Relaxed structures: P63/m Nb3Te4(10-10) on I41/amd TiO2(101)

1 cell of Nb3Te4(10-10) on 2 of TiO2(101), with [0001] along [010]; the film is strained by +3.8% and −4.8% in the plane and −0.1% along its normal. The learned potential PET-MAD placed the film on the substrate, for up to three pairs of terminations. DFT then relaxed up to 6 Å on each side of the interface, with the rest of the substrate held and the rest of the film rigid, and the same atoms of each slab alone.

The interface (12 Nb, 48 O, 16 Te and 24 Ti atoms), relaxed in r2SCAN+rVV10:
100
Lattice="3.7853 0 0 0 10.2416 0 0 0 51.84" pbc="T T F"
O 3.781 0.949 6.816
O 1.888 6.07 6.816
O 1.89 3.062 7.449
O 3.783 8.183 7.449
Ti 3.782 2.561 7.671
Ti 1.889 7.681 7.671
O 3.782 4.516 8.22
Ti 1.884 4.893 8.239
O 1.89 9.636 8.22
Ti 3.777 10.013 8.239
O 3.784 1.625 9.18
O 1.891 6.746 9.18
O 1.891 4.502 10.277
O 3.784 9.622 10.277
Ti 0.004 1.137 11.075
Ti 1.897 6.258 11.075
O 1.893 1.54 11.201
O 0 6.661 11.201
O 0 3.019 11.756
O 1.893 8.139 11.756
Ti 1.893 3.386 11.902
Ti 0 8.506 11.902
O 0 0.108 12.635
O 1.893 5.229 12.635
O 1.893 3.053 13.807
O 0 8.174 13.807
Ti 1.893 4.897 14.54
Ti 0 10.018 14.54
O 1.893 0.143 14.686
O 0 5.264 14.686
O 0 1.62 15.273
O 1.893 6.74 15.273
Ti 1.893 1.986 15.419
Ti 0 7.107 15.419
O 1.893 3.83 16.153
O 0 8.951 16.153
O 1.893 1.654 17.324
O 0 6.775 17.324
Ti 1.893 3.498 18.057
Ti 0 8.618 18.057
O 0 3.865 18.203
O 1.893 8.985 18.203
O 0 0.221 18.791
O 1.893 5.341 18.791
Ti 1.893 0.588 18.936
Ti 0 5.708 18.936
O 1.893 2.431 19.67
O 0 7.552 19.67
O 1.893 0.255 20.841
O 0 5.376 20.841
Ti 1.893 2.099 21.575
Ti 0 7.219 21.575
O 0 2.456 21.708
O 1.893 7.574 21.734
O 1.893 3.938 22.291
O 0 9.055 22.312
Ti 0.001 4.306 22.378
Ti 1.893 9.466 22.414
O 1.893 1 23.219
O 0 6.106 23.197
O 0 3.86 24.309
O 1.893 9.021 24.355
Ti 0 5.787 25.083
Ti 1.893 0.524 25.202
O 1.893 6.056 25.248
O 0.001 1.012 25.299
Ti 0.001 2.897 25.821
O 0 7.569 25.91
Ti 1.893 8.037 25.937
O 1.893 2.566 26.168
O 0 4.61 26.697
O 1.893 9.691 26.695
Nb 1.893 4.077 27.97
Te 1.894 6.724 28.64
Te 0.001 2.483 29.306
Nb 0.001 5.194 30.003
Te 0.001 7.71 31.615
Te 1.894 0.549 32.099
Te 1.893 4.555 32.088
Nb 0.001 2.502 32.617
Nb 1.894 8.251 33.596
Nb 0 5.962 33.763
Nb 1.895 1.456 34.732
Te 0.001 3.422 35.228
Te 0 9.63 35.272
Te 1.892 6.493 35.766
Nb 1.895 9.016 37.395
Te 1.893 1.521 37.767
Te 0.002 7.575 38.887
Nb 0 0.078 39.259
Te 0.001 2.478 41.009
Te 1.896 5.533 41.242
Te 1.895 9.624 41.381
Nb 0.002 7.543 41.852
Nb 1.892 3.083 42.975
Nb 0.003 0.677 43.117
Nb 1.894 6.376 43.806
Te 0.003 8.29 44.571
Te 0.005 4.455 44.753
Te 1.894 1.291 45.06

The strained slab of P63/m Nb3Te4(10-10) alone (12 Nb and 16 Te atoms), relaxed in r2SCAN+rVV10:
28
Lattice="3.7853 0 0 0 10.2416 0 0 0 30.24" pbc="T T F"
Nb 1.896 4.063 6.678
Te 1.896 6.734 6.735
Te 0.004 2.486 7.944
Nb 0.003 5.294 8.298
Te 0.003 7.728 10.027
Te 1.896 4.611 10.495
Te 1.896 0.57 10.555
Nb 0.003 2.529 11.048
Nb 1.896 8.277 12.03
Nb 0.002 5.988 12.197
Nb 1.897 1.482 13.166
Te 0.003 3.448 13.662
Te 0.002 9.656 13.706
Te 1.894 6.519 14.201
Nb 1.897 9.041 15.829
Te 1.894 1.547 16.201
Te 0.003 7.601 17.321
Nb 0.002 0.104 17.694
Te 0.003 2.504 19.443
Te 1.898 5.559 19.676
Te 1.897 9.65 19.816
Nb 0.004 7.569 20.286
Nb 1.894 3.109 21.409
Nb 0.005 0.703 21.552
Nb 1.896 6.402 22.24
Te 0.004 8.316 23.005
Te 0.007 4.481 23.188
Te 1.896 1.317 23.494

The interface (12 Nb, 48 O, 16 Te and 24 Ti atoms), relaxed in r2SCAN+rVV10:
100
Lattice="3.7853 0 0 0 10.2416 0 0 0 51.84" pbc="T T F"
O 3.781 0.949 6.738
O 1.888 6.07 6.738
O 1.89 3.062 7.371
O 3.783 8.183 7.371
Ti 3.782 2.561 7.593
Ti 1.889 7.681 7.593
O 3.782 4.516 8.142
O 1.89 9.636 8.142
Ti 1.884 4.893 8.16
Ti 3.777 10.013 8.16
O 3.784 1.625 9.102
O 1.891 6.746 9.102
O 1.891 4.502 10.199
O 3.784 9.622 10.199
Ti 0.004 1.137 10.996
Ti 1.897 6.258 10.996
O 1.893 1.54 11.122
O 0 6.661 11.122
O 0 3.019 11.678
O 1.893 8.139 11.678
Ti 1.893 3.386 11.824
Ti 0 8.506 11.824
O 0 0.108 12.557
O 1.893 5.229 12.557
O 1.893 3.053 13.728
O 0 8.174 13.728
Ti 1.893 4.897 14.462
Ti 0 10.018 14.462
O 1.893 0.143 14.608
O 0 5.264 14.608
O 0 1.62 15.195
O 1.893 6.74 15.195
Ti 1.893 1.986 15.341
Ti 0 7.107 15.341
O 1.893 3.83 16.074
O 0 8.951 16.074
O 1.893 1.654 17.246
O 0 6.775 17.246
Ti 1.893 3.498 17.979
Ti 0 8.618 17.979
O 0 3.865 18.125
O 1.893 8.985 18.125
O 0 0.221 18.712
O 1.893 5.341 18.712
Ti 1.893 0.588 18.858
Ti 0 5.708 18.858
O 1.893 2.431 19.592
O 0 7.552 19.592
O 1.893 0.255 20.763
O 0 5.376 20.763
Ti 1.893 2.099 21.496
Ti 0 7.219 21.496
O 0 2.462 21.638
O 1.893 7.559 21.625
O 1.893 3.937 22.234
O 0 9.053 22.181
Ti 0 4.346 22.333
Ti 1.893 9.435 22.312
O 1.893 0.983 23.105
O 0.001 6.103 23.14
O 1.894 8.975 24.185
O 0.001 3.888 24.275
Ti 1.895 0.623 25.056
Ti 0.005 5.745 25.134
O 0.002 1.014 25.188
O 1.895 6.072 25.189
Ti 1.895 8.045 25.748
Ti 0.001 2.95 25.784
O 0.002 7.566 25.849
O 1.894 2.458 25.864
O 1.895 9.695 26.502
O 0.003 4.576 26.698
Te 1.896 6.882 28.698
Te 0.003 10.04 28.651
Te 1.896 2.765 28.94
Nb 0.003 4.771 29.258
Nb 1.896 0.32 30.601
Nb 0.004 8.162 30.599
Nb 1.896 3.711 31.495
Te 0.004 5.651 31.886
Te 0.004 1.686 32.155
Te 1.896 8.678 32.611
Nb 1.897 0.994 34.203
Te 1.895 3.741 34.575
Te 0.004 9.795 35.695
Nb 0.003 2.298 36.067
Te 0.004 4.822 37.702
Te 1.896 1.684 38.188
Te 1.898 7.895 38.238
Nb 0.004 9.863 38.736
Nb 1.896 5.35 39.704
Nb 0.003 3.061 39.872
Nb 1.896 8.815 40.842
Te 0.004 0.539 41.352
Te 0.004 6.739 41.379
Te 1.893 3.603 41.868
Nb 1.896 6.118 43.522
Te 1.897 8.944 43.95
Te 3.785 4.628 45.076
Nb 0.006 7.293 45.153

The strained slab of P63/m Nb3Te4(10-10) alone (12 Nb and 16 Te atoms), relaxed in r2SCAN+rVV10:
28
Lattice="3.7853 0 0 0 10.2416 0 0 0 30.24" pbc="T T F"
Te 0.006 9.96 6.732
Te 1.899 6.801 7.07
Te 1.899 2.952 7.248
Nb 0.006 4.867 7.966
Nb 1.9 0.344 8.692
Nb 0.006 8.171 8.83
Nb 1.899 3.756 9.958
Te 0.006 1.655 10.409
Te 0.006 5.74 10.546
Te 1.899 8.783 10.801
Nb 1.899 0.929 12.544
Te 1.896 3.676 12.916
Te 0.005 9.73 14.036
Nb 0.004 2.233 14.408
Te 0.005 4.757 16.043
Te 1.897 1.619 16.53
Te 1.899 7.83 16.579
Nb 0.005 9.798 17.078
Nb 1.898 5.285 18.045
Nb 0.004 2.996 18.213
Nb 1.897 8.75 19.183
Te 0.005 0.474 19.694
Te 0.005 6.674 19.72
Te 1.894 3.538 20.209
Nb 1.897 6.053 21.863
Te 1.898 8.879 22.291
Te 0.001 4.563 23.417
Nb 0.007 7.228 23.494
